Relaxed structures from a DFT study of Hf(OEt)4 adsorbed on bare TiN(100)

They can include metastable forms and reference structures, such as a clean host or a free molecule. Learned potentials proposed many of the starting structures, and made any amorphous part.

A slab (C8H20HfN80O4Ti80), relaxed in r2SCAN+rVV10 with the first 80 atoms held:
193
Lattice="13.3585 0 0 0 13.3585 0 0 0 30" pbc="T T F"
N 0 0 5
N 6.679 0 5
Ti 4.676 0.668 5
Ti 11.355 0.668 5
N 2.672 1.336 5
N 9.351 1.336 5
Ti 0.668 2.004 5
Ti 7.347 2.004 5
N 5.343 2.672 5
N 12.023 2.672 5
Ti 3.34 3.34 5
Ti 10.019 3.34 5
N 1.336 4.008 5
N 8.015 4.008 5
Ti 6.011 4.676 5
Ti 12.691 4.676 5
N 4.008 5.343 5
N 10.687 5.343 5
Ti 2.004 6.011 5
Ti 8.683 6.011 5
N 0 6.679 5
N 6.679 6.679 5
Ti 4.676 7.347 5
Ti 11.355 7.347 5
N 2.672 8.015 5
N 9.351 8.015 5
Ti 0.668 8.683 5
Ti 7.347 8.683 5
N 5.343 9.351 5
N 12.023 9.351 5
Ti 3.34 10.019 5
Ti 10.019 10.019 5
N 1.336 10.687 5
N 8.015 10.687 5
Ti 6.011 11.355 5
Ti 12.691 11.355 5
N 4.008 12.023 5
N 10.687 12.023 5
Ti 2.004 12.691 5
Ti 8.683 12.691 5
Ti 0 0 7.112
Ti 6.679 0 7.112
N 4.676 0.668 7.112
N 11.355 0.668 7.112
Ti 2.672 1.336 7.112
Ti 9.351 1.336 7.112
N 0.668 2.004 7.112
N 7.347 2.004 7.112
Ti 5.343 2.672 7.112
Ti 12.023 2.672 7.112
N 3.34 3.34 7.112
N 10.019 3.34 7.112
Ti 1.336 4.008 7.112
Ti 8.015 4.008 7.112
N 6.011 4.676 7.112
N 12.691 4.676 7.112
Ti 4.008 5.343 7.112
Ti 10.687 5.343 7.112
N 2.004 6.011 7.112
N 8.683 6.011 7.112
Ti 0 6.679 7.112
Ti 6.679 6.679 7.112
N 4.676 7.347 7.112
N 11.355 7.347 7.112
Ti 2.672 8.015 7.112
Ti 9.351 8.015 7.112
N 0.668 8.683 7.112
N 7.347 8.683 7.112
Ti 5.343 9.351 7.112
Ti 12.023 9.351 7.112
N 3.34 10.019 7.112
N 10.019 10.019 7.112
Ti 1.336 10.687 7.112
Ti 8.015 10.687 7.112
N 6.011 11.355 7.112
N 12.691 11.355 7.112
Ti 4.008 12.023 7.112
Ti 10.687 12.023 7.112
N 2.004 12.691 7.112
N 8.683 12.691 7.112
N 6.677 0.002 9.236
Ti 4.654 0.656 9.227
Ti 11.373 0.663 9.236
N 9.352 1.336 9.237
Ti 0.681 1.982 9.227
Ti 7.344 2.006 9.212
N 5.343 2.671 9.24
N 12.024 2.672 9.237
Ti 3.334 3.323 9.236
Ti 10.012 3.345 9.216
N 1.335 4.006 9.236
N 8.014 4.008 9.236
Ti 6.017 4.682 9.216
Ti 12.689 4.672 9.213
N 4.008 5.343 9.237
N 10.687 5.342 9.236
Ti 2.004 6.011 9.207
Ti 8.683 6.011 9.219
N -0.001 6.68 9.237
N 6.68 6.681 9.236
Ti 11.349 7.341 9.216
Ti 4.678 7.351 9.213
N 2.673 8.017 9.236
N 9.352 8.015 9.236
Ti 0.673 8.7 9.235
Ti 7.354 8.678 9.216
N 5.343 9.351 9.237
N 12.023 9.352 9.239
Ti 3.327 10.041 9.227
Ti 10.023 10.017 9.212
N 8.014 10.687 9.237
Ti 5.994 11.36 9.236
Ti 12.713 11.367 9.227
N 10.689 12.021 9.236
Ti 8.683 12.691 9.206
N 0.002 0 9.251
N 2.672 1.334 9.252
N 1.336 10.689 9.252
N 4.006 12.023 9.252
Ti 2.004 12.691 9.343
Ti 6.702 0.019 11.224
Ti 9.359 1.336 11.226
Ti 5.367 2.682 11.228
Ti 12.012 2.696 11.224
Ti 1.316 4.032 11.223
Ti 8.016 4.006 11.229
Ti 4.009 5.334 11.227
Ti 10.688 5.344 11.229
Ti -0.001 6.689 11.227
Ti 6.678 6.679 11.229
Ti 2.692 7.991 11.223
Ti 9.35 8.016 11.229
Ti 5.354 9.327 11.224
Ti 11.999 9.341 11.228
Ti 8.008 10.687 11.226
Ti 10.664 12.003 11.224
Ti 13.247 0.046 11.342
Ti 2.716 1.453 11.344
N 0.655 2.031 11.347
N 3.353 9.992 11.348
Ti 1.292 10.57 11.344
Ti 4.119 11.977 11.342
N 4.702 0.681 11.351
N 11.32 0.679 11.388
N 7.353 2.009 11.388
N 10.015 3.348 11.389
N 3.352 3.375 11.395
N 6.021 4.68 11.388
N 12.686 4.681 11.389
N 2.004 6.011 11.384
N 8.683 6.011 11.386
N 4.681 7.341 11.389
N 11.345 7.343 11.387
N 0.655 8.648 11.395
N 7.351 8.675 11.389
N 10.013 10.014 11.387
N 6.046 11.344 11.389
N 12.664 11.342 11.351
N 2.004 12.691 11.435
N 8.683 12.691 11.384
Hf 2.003 12.691 13.414
O 2.623 1.307 13.528
O 1.387 10.715 13.529
O 3.961 12.064 13.539
O 0.046 13.32 13.538
H 11.588 12.404 13.835
H 5.771 12.997 13.825
H 11.258 1.52 13.951
H 1.111 2.63 13.966
H 2.902 9.397 13.967
H 6.117 10.526 13.965
H 1.249 8.768 14.144
H 2.767 3.25 14.156
C 2.126 2.373 14.309
C 1.885 9.647 14.306
C 5.063 12.354 14.372
C 12.301 13.048 14.374
C 11.622 0.967 14.82
C 5.752 11.085 14.83
H 12.636 12.468 15.247
H 4.725 12.94 15.239
H 12.318 1.604 15.369
H 5.061 10.45 15.388
H 10.77 0.746 15.467
H 6.604 11.32 15.472
C 2.094 1.991 15.776
C 1.907 10.02 15.776
H 1.431 1.132 15.935
H 2.565 10.88 15.944
H 3.095 1.731 16.128
H 0.903 10.273 16.123
H 1.714 2.812 16.389
H 2.285 9.196 16.385

A slab (C8H20HfN80O4Ti80), relaxed in r2SCAN+rVV10 with the first 80 atoms held:
193
Lattice="13.3585 0 0 0 13.3585 0 0 0 30" pbc="T T F"
N 0 0 5
N 6.679 0 5
Ti 4.676 0.668 5
Ti 11.355 0.668 5
N 2.672 1.336 5
N 9.351 1.336 5
Ti 0.668 2.004 5
Ti 7.347 2.004 5
N 5.343 2.672 5
N 12.023 2.672 5
Ti 3.34 3.34 5
Ti 10.019 3.34 5
N 1.336 4.008 5
N 8.015 4.008 5
Ti 6.011 4.676 5
Ti 12.691 4.676 5
N 4.008 5.343 5
N 10.687 5.343 5
Ti 2.004 6.011 5
Ti 8.683 6.011 5
N 0 6.679 5
N 6.679 6.679 5
Ti 4.676 7.347 5
Ti 11.355 7.347 5
N 2.672 8.015 5
N 9.351 8.015 5
Ti 0.668 8.683 5
Ti 7.347 8.683 5
N 5.343 9.351 5
N 12.023 9.351 5
Ti 3.34 10.019 5
Ti 10.019 10.019 5
N 1.336 10.687 5
N 8.015 10.687 5
Ti 6.011 11.355 5
Ti 12.691 11.355 5
N 4.008 12.023 5
N 10.687 12.023 5
Ti 2.004 12.691 5
Ti 8.683 12.691 5
Ti 0 0 7.112
Ti 6.679 0 7.112
N 4.676 0.668 7.112
N 11.355 0.668 7.112
Ti 2.672 1.336 7.112
Ti 9.351 1.336 7.112
N 0.668 2.004 7.112
N 7.347 2.004 7.112
Ti 5.343 2.672 7.112
Ti 12.023 2.672 7.112
N 3.34 3.34 7.112
N 10.019 3.34 7.112
Ti 1.336 4.008 7.112
Ti 8.015 4.008 7.112
N 6.011 4.676 7.112
N 12.691 4.676 7.112
Ti 4.008 5.343 7.112
Ti 10.687 5.343 7.112
N 2.004 6.011 7.112
N 8.683 6.011 7.112
Ti 0 6.679 7.112
Ti 6.679 6.679 7.112
N 4.676 7.347 7.112
N 11.355 7.347 7.112
Ti 2.672 8.015 7.112
Ti 9.351 8.015 7.112
N 0.668 8.683 7.112
N 7.347 8.683 7.112
Ti 5.343 9.351 7.112
Ti 12.023 9.351 7.112
N 3.34 10.019 7.112
N 10.019 10.019 7.112
Ti 1.336 10.687 7.112
Ti 8.015 10.687 7.112
N 6.011 11.355 7.112
N 12.691 11.355 7.112
Ti 4.008 12.023 7.112
Ti 10.687 12.023 7.112
N 2.004 12.691 7.112
N 8.683 12.691 7.112
N 6.678 0.002 9.236
Ti 4.654 0.656 9.228
Ti 11.372 0.663 9.235
N 9.352 1.337 9.237
Ti 0.681 1.982 9.227
Ti 7.344 2.006 9.212
N 5.343 2.671 9.24
N 12.023 2.671 9.239
Ti 3.334 3.323 9.235
Ti 10.012 3.345 9.215
N 1.334 4.006 9.236
N 8.014 4.008 9.236
Ti 6.017 4.682 9.216
Ti 12.689 4.672 9.213
N 4.008 5.342 9.237
N 10.687 5.342 9.236
Ti 2.004 6.011 9.207
Ti 8.683 6.011 9.219
N 0 6.68 9.237
N 6.68 6.681 9.236
Ti 11.349 7.341 9.215
Ti 4.678 7.351 9.213
N 2.674 8.016 9.236
N 9.352 8.015 9.236
Ti 0.674 8.7 9.235
Ti 7.354 8.678 9.216
N 5.343 9.351 9.237
N 12.024 9.351 9.239
Ti 3.327 10.041 9.227
Ti 10.023 10.017 9.212
N 8.014 10.687 9.237
Ti 5.994 11.36 9.236
Ti 12.713 11.367 9.227
N 10.688 12.021 9.236
Ti 8.683 12.691 9.207
N 0.002 0 9.252
N 2.672 1.334 9.252
N 1.336 10.689 9.252
N 4.006 12.023 9.252
Ti 2.004 12.691 9.341
Ti 6.704 0.02 11.224
Ti 9.36 1.337 11.226
Ti 5.367 2.681 11.228
Ti 12.013 2.695 11.226
Ti 1.316 4.033 11.223
Ti 8.016 4.007 11.229
Ti 4.009 5.335 11.227
Ti 10.688 5.344 11.229
Ti -0.001 6.688 11.227
Ti 6.679 6.679 11.229
Ti 2.692 7.991 11.223
Ti 9.35 8.016 11.229
Ti 5.354 9.327 11.224
Ti 12 9.341 11.226
Ti 8.008 10.687 11.226
Ti 10.663 12.003 11.223
Ti 13.244 0.038 11.341
Ti 2.711 1.452 11.341
N 0.653 2.03 11.348
N 3.353 9.992 11.348
Ti 1.295 10.572 11.343
N 12.665 11.341 11.349
Ti 4.121 11.978 11.341
N 4.702 0.681 11.351
N 11.322 0.681 11.393
N 7.353 2.009 11.388
N 10.015 3.349 11.387
N 3.352 3.374 11.393
N 6.021 4.679 11.388
N 12.685 4.681 11.388
N 2.004 6.011 11.385
N 8.683 6.012 11.386
N 4.681 7.341 11.389
N 11.346 7.343 11.387
N 0.656 8.649 11.395
N 7.351 8.675 11.389
N 10.014 10.014 11.388
N 6.046 11.343 11.39
N 2.005 12.691 11.434
N 8.684 12.691 11.384
Hf 2.008 12.697 13.414
O 2.606 1.314 13.531
O 1.388 10.721 13.534
O 3.964 12.064 13.54
O 0.032 13.299 13.534
H 5.767 13.007 13.823
H 2.598 3.314 13.966
H 2.948 9.457 13.975
H 6.12 10.536 13.992
H 11.389 13.318 13.966
H 1.028 2.492 14.123
H 1.319 8.749 14.081
H 12.187 11.736 14.116
C 2.109 2.39 14.302
C 1.911 9.648 14.292
C 12.305 12.814 14.302
C 5.061 12.367 14.375
C 5.753 11.106 14.849
H 4.717 12.962 15.234
H 5.064 10.476 15.415
H 6.604 11.352 15.49
C 2.385 2.163 15.775
C 1.873 9.967 15.774
C 12.531 13.075 15.777
H 12.644 0.786 15.965
H 3.458 2.07 15.953
H 2.477 10.855 15.994
H 1.895 1.248 16.125
H 0.848 10.153 16.102
H 0.077 12.566 16.127
H 2.003 2.992 16.375
H 2.28 9.141 16.361
H 11.693 12.704 16.37

A slab (C8H20HfN80O4Ti80), relaxed in r2SCAN+rVV10 with the first 80 atoms held:
193
Lattice="13.3585 0 0 0 13.3585 0 0 0 30" pbc="T T F"
N 0 0 5
N 6.679 0 5
Ti 4.676 0.668 5
Ti 11.355 0.668 5
N 2.672 1.336 5
N 9.351 1.336 5
Ti 0.668 2.004 5
Ti 7.347 2.004 5
N 5.343 2.672 5
N 12.023 2.672 5
Ti 3.34 3.34 5
Ti 10.019 3.34 5
N 1.336 4.008 5
N 8.015 4.008 5
Ti 6.011 4.676 5
Ti 12.691 4.676 5
N 4.008 5.343 5
N 10.687 5.343 5
Ti 2.004 6.011 5
Ti 8.683 6.011 5
N 0 6.679 5
N 6.679 6.679 5
Ti 4.676 7.347 5
Ti 11.355 7.347 5
N 2.672 8.015 5
N 9.351 8.015 5
Ti 0.668 8.683 5
Ti 7.347 8.683 5
N 5.343 9.351 5
N 12.023 9.351 5
Ti 3.34 10.019 5
Ti 10.019 10.019 5
N 1.336 10.687 5
N 8.015 10.687 5
Ti 6.011 11.355 5
Ti 12.691 11.355 5
N 4.008 12.023 5
N 10.687 12.023 5
Ti 2.004 12.691 5
Ti 8.683 12.691 5
Ti 0 0 7.112
Ti 6.679 0 7.112
N 4.676 0.668 7.112
N 11.355 0.668 7.112
Ti 2.672 1.336 7.112
Ti 9.351 1.336 7.112
N 0.668 2.004 7.112
N 7.347 2.004 7.112
Ti 5.343 2.672 7.112
Ti 12.023 2.672 7.112
N 3.34 3.34 7.112
N 10.019 3.34 7.112
Ti 1.336 4.008 7.112
Ti 8.015 4.008 7.112
N 6.011 4.676 7.112
N 12.691 4.676 7.112
Ti 4.008 5.343 7.112
Ti 10.687 5.343 7.112
N 2.004 6.011 7.112
N 8.683 6.011 7.112
Ti 0 6.679 7.112
Ti 6.679 6.679 7.112
N 4.676 7.347 7.112
N 11.355 7.347 7.112
Ti 2.672 8.015 7.112
Ti 9.351 8.015 7.112
N 0.668 8.683 7.112
N 7.347 8.683 7.112
Ti 5.343 9.351 7.112
Ti 12.023 9.351 7.112
N 3.34 10.019 7.112
N 10.019 10.019 7.112
Ti 1.336 10.687 7.112
Ti 8.015 10.687 7.112
N 6.011 11.355 7.112
N 12.691 11.355 7.112
Ti 4.008 12.023 7.112
Ti 10.687 12.023 7.112
N 2.004 12.691 7.112
N 8.683 12.691 7.112
N 6.678 0.002 9.238
Ti 4.653 0.656 9.227
Ti 11.372 0.664 9.235
N 9.352 1.337 9.237
Ti 0.68 1.982 9.227
Ti 7.343 2.006 9.212
N 5.343 2.671 9.237
N 12.023 2.671 9.237
Ti 3.336 3.322 9.235
Ti 10.012 3.345 9.216
N 1.334 4.006 9.238
N 8.014 4.008 9.236
Ti 6.017 4.682 9.216
Ti 12.688 4.672 9.213
N 4.008 5.343 9.237
N 10.686 5.342 9.236
Ti 2.004 6.011 9.207
Ti 8.683 6.011 9.22
N -0.001 6.68 9.237
N 6.68 6.681 9.236
Ti 11.35 7.34 9.216
Ti 4.678 7.351 9.212
N 2.673 8.017 9.238
N 9.352 8.015 9.236
Ti 0.672 8.701 9.235
Ti 7.354 8.678 9.216
N 5.343 9.351 9.237
N 12.023 9.351 9.237
Ti 3.328 10.041 9.227
Ti 10.023 10.016 9.212
N 8.014 10.686 9.237
Ti 5.994 11.359 9.235
Ti 12.713 11.367 9.227
N 10.689 12.021 9.238
Ti 8.683 12.691 9.207
N 0.002 0.001 9.251
N 2.672 1.334 9.252
N 1.335 10.689 9.251
N 4.006 12.022 9.251
Ti 2.004 12.691 9.341
Ti 6.702 0.018 11.226
Ti 9.359 1.336 11.226
Ti 5.369 2.682 11.224
Ti 12.012 2.697 11.224
Ti 1.318 4.03 11.226
Ti 8.017 4.007 11.229
Ti 4.008 5.336 11.227
Ti 10.688 5.345 11.229
Ti 0 6.687 11.226
Ti 6.679 6.678 11.229
Ti 2.69 7.993 11.226
Ti 9.35 8.016 11.229
Ti 5.354 9.326 11.223
Ti 11.998 9.341 11.223
Ti 8.008 10.687 11.226
Ti 10.665 12.005 11.226
Ti 13.244 0.039 11.342
N 4.702 0.681 11.35
Ti 2.71 1.45 11.342
N 0.654 2.031 11.35
N 3.353 9.992 11.349
Ti 1.297 10.572 11.341
N 12.664 11.341 11.349
Ti 4.122 11.984 11.341
N 11.32 0.679 11.393
N 7.353 2.009 11.388
N 10.015 3.348 11.388
N 3.35 3.374 11.393
N 6.02 4.679 11.389
N 12.686 4.681 11.388
N 2.004 6.011 11.383
N 8.683 6.011 11.387
N 4.68 7.341 11.388
N 11.346 7.344 11.388
N 0.657 8.649 11.392
N 7.351 8.675 11.388
N 10.013 10.014 11.388
N 6.046 11.344 11.393
N 2.004 12.69 11.434
N 8.683 12.691 11.382
Hf 2.004 12.689 13.415
O 0.058 0.021 13.535
O 2.694 1.277 13.536
O 1.313 10.743 13.536
O 3.95 11.999 13.536
H 11.787 1.175 13.987
H 3.866 2.896 13.976
H 0.139 9.123 13.966
H 5.58 10.844 13.979
H 4.666 1.315 14.119
H 0.003 1.991 14.122
H 4.007 10.025 14.109
H 12.701 10.705 14.125
C 12.828 1.048 14.311
C 3.728 1.859 14.307
C 0.28 10.157 14.305
C 4.539 10.968 14.304
C 12.875 0.7 15.785
C 3.383 1.824 15.782
C 0.629 10.177 15.78
C 4.493 11.305 15.781
H 2.455 2.366 15.972
H 1.558 9.631 15.96
H 5.024 12.238 15.979
H 12.345 13.123 15.976
H 0.552 0.587 16.125
H 3.26 0.793 16.128
H 0.755 11.204 16.136
H 3.458 11.415 16.122
H 12.415 1.488 16.385
H 4.179 2.279 16.377
H 13.194 9.717 16.372
H 4.953 10.511 16.374

A slab (C8H20HfN80O4Ti80), relaxed in r2SCAN+rVV10 with the first 80 atoms held:
193
Lattice="13.3585 0 0 0 13.3585 0 0 0 30" pbc="T T F"
N 0 0 5
N 6.679 0 5
Ti 4.676 0.668 5
Ti 11.355 0.668 5
N 2.672 1.336 5
N 9.351 1.336 5
Ti 0.668 2.004 5
Ti 7.347 2.004 5
N 5.343 2.672 5
N 12.023 2.672 5
Ti 3.34 3.34 5
Ti 10.019 3.34 5
N 1.336 4.008 5
N 8.015 4.008 5
Ti 6.011 4.676 5
Ti 12.691 4.676 5
N 4.008 5.343 5
N 10.687 5.343 5
Ti 2.004 6.011 5
Ti 8.683 6.011 5
N 0 6.679 5
N 6.679 6.679 5
Ti 4.676 7.347 5
Ti 11.355 7.347 5
N 2.672 8.015 5
N 9.351 8.015 5
Ti 0.668 8.683 5
Ti 7.347 8.683 5
N 5.343 9.351 5
N 12.023 9.351 5
Ti 3.34 10.019 5
Ti 10.019 10.019 5
N 1.336 10.687 5
N 8.015 10.687 5
Ti 6.011 11.355 5
Ti 12.691 11.355 5
N 4.008 12.023 5
N 10.687 12.023 5
Ti 2.004 12.691 5
Ti 8.683 12.691 5
Ti 0 0 7.112
Ti 6.679 0 7.112
N 4.676 0.668 7.112
N 11.355 0.668 7.112
Ti 2.672 1.336 7.112
Ti 9.351 1.336 7.112
N 0.668 2.004 7.112
N 7.347 2.004 7.112
Ti 5.343 2.672 7.112
Ti 12.023 2.672 7.112
N 3.34 3.34 7.112
N 10.019 3.34 7.112
Ti 1.336 4.008 7.112
Ti 8.015 4.008 7.112
N 6.011 4.676 7.112
N 12.691 4.676 7.112
Ti 4.008 5.343 7.112
Ti 10.687 5.343 7.112
N 2.004 6.011 7.112
N 8.683 6.011 7.112
Ti 0 6.679 7.112
Ti 6.679 6.679 7.112
N 4.676 7.347 7.112
N 11.355 7.347 7.112
Ti 2.672 8.015 7.112
Ti 9.351 8.015 7.112
N 0.668 8.683 7.112
N 7.347 8.683 7.112
Ti 5.343 9.351 7.112
Ti 12.023 9.351 7.112
N 3.34 10.019 7.112
N 10.019 10.019 7.112
Ti 1.336 10.687 7.112
Ti 8.015 10.687 7.112
N 6.011 11.355 7.112
N 12.691 11.355 7.112
Ti 4.008 12.023 7.112
Ti 10.687 12.023 7.112
N 2.004 12.691 7.112
N 8.683 12.691 7.112
N 6.678 0.002 9.236
Ti 4.654 0.655 9.226
Ti 11.372 0.662 9.235
N 9.352 1.337 9.237
Ti 0.679 1.982 9.227
Ti 7.344 2.006 9.212
N 5.343 2.671 9.238
N 12.023 2.671 9.239
Ti 3.333 3.321 9.24
Ti 10.012 3.346 9.215
N 1.334 4.006 9.234
N 8.014 4.008 9.236
Ti 6.017 4.683 9.215
Ti 12.69 4.672 9.214
N 4.008 5.342 9.238
N 10.687 5.342 9.236
Ti 2.004 6.011 9.208
Ti 8.683 6.012 9.219
N 0 6.68 9.238
N 6.679 6.681 9.236
Ti 11.35 7.341 9.216
Ti 4.677 7.351 9.212
N 2.674 8.017 9.236
N 9.352 8.015 9.236
Ti 0.674 8.7 9.234
Ti 7.354 8.678 9.216
N 5.343 9.352 9.239
N 12.024 9.352 9.239
Ti 3.327 10.042 9.226
Ti 10.023 10.017 9.213
N 8.014 10.686 9.237
Ti 5.994 11.361 9.235
Ti 12.713 11.367 9.226
N 10.688 12.021 9.235
Ti 8.683 12.691 9.207
N 0.001 0 9.251
N 2.672 1.334 9.251
N 1.336 10.69 9.253
N 4.005 12.023 9.253
Ti 2.003 12.694 9.346
Ti 6.705 0.019 11.223
Ti 9.36 1.338 11.226
Ti 5.368 2.682 11.223
Ti 12.014 2.695 11.227
Ti 1.318 4.029 11.225
Ti 8.016 4.008 11.229
Ti 4.008 5.335 11.227
Ti 10.688 5.344 11.229
Ti -0.001 6.687 11.227
Ti 6.678 6.679 11.229
Ti 2.691 7.992 11.223
Ti 9.351 8.016 11.229
Ti 5.353 9.328 11.226
Ti 12.001 9.341 11.226
Ti 8.006 10.685 11.226
Ti 10.661 12.003 11.223
Ti 13.242 0.039 11.343
N 4.704 0.682 11.347
Ti 2.706 1.449 11.341
N 0.652 2.028 11.346
N 3.354 9.993 11.347
Ti 1.299 10.578 11.345
N 12.664 11.34 11.347
Ti 4.122 11.982 11.345
N 11.319 0.681 11.391
N 7.353 2.009 11.388
N 10.015 3.349 11.387
N 3.352 3.375 11.396
N 6.02 4.679 11.388
N 12.685 4.682 11.388
N 2.004 6.012 11.385
N 8.683 6.012 11.386
N 4.681 7.342 11.388
N 11.346 7.344 11.387
N 0.656 8.652 11.393
N 7.351 8.674 11.387
N 10.013 10.014 11.388
N 6.045 11.343 11.394
N 2.003 12.698 11.438
N 8.683 12.691 11.385
Hf 1.997 12.715 13.42
O 1.408 10.734 13.536
O 3.968 12.049 13.528
O 0.009 13.282 13.53
O 2.672 1.284 13.552
H 1.314 3.662 13.762
H 1.436 8.729 13.943
H 5.226 0.243 14.019
H 3.701 2.999 13.998
H 11.367 13.255 13.963
H 2.994 9.567 14.129
H 12.196 11.686 14.088
H 5.941 11.976 14.069
C 1.911 9.653 14.299
C 5.037 12.554 14.301
C 12.293 12.763 14.289
C 2.917 2.363 14.429
C 1.667 3.182 14.68
H 0.855 2.548 15.041
H 3.3 1.971 15.382
H 1.863 3.968 15.413
C 1.617 9.851 15.772
C 4.722 12.459 15.781
C 12.518 13.005 15.769
H 0.542 9.934 15.942
H 12.595 0.715 15.978
H 3.823 13.037 16.024
H 2.098 10.761 16.145
H 4.552 11.421 16.072
H 0.08 12.518 16.105
H 1.998 9.012 16.358
H 11.694 12.596 16.358
H 5.541 12.859 16.383

The free adsorbate (C8H20HfO4), relaxed in r2SCAN+rVV10:
33
C8H20HfO4
Hf 0.013 -0.001 -0.594
C 3.406 -1.443 -1.829
C 2.786 -0.16 -2.348
O 1.585 0.126 -1.693
H 4.344 -1.657 -2.347
H 3.612 -1.362 -0.76
H 2.727 -2.284 -1.983
H 3.479 0.679 -2.204
H 2.597 -0.242 -3.425
C -3.369 1.439 -1.841
C -2.747 0.159 -2.365
O -1.547 -0.13 -1.71
H -2.69 2.281 -1.99
H -3.576 1.353 -0.773
H -4.305 1.655 -2.36
H -2.556 0.246 -3.442
H -3.44 -0.681 -2.227
C 0.035 2.094 2.848
C -0.146 2.608 1.433
O -0.125 1.561 0.507
H -0.759 1.391 3.103
H 0.993 1.579 2.946
H 0.011 2.919 3.563
H 0.648 3.322 1.186
H -1.101 3.141 1.345
C -0.101 -2.09 2.848
C 0.131 -2.605 1.441
O 0.136 -1.56 0.513
H 0.68 -1.382 3.128
H -1.064 -1.581 2.912
H -0.097 -2.914 3.565
H 1.091 -3.134 1.387
H -0.651 -3.325 1.168
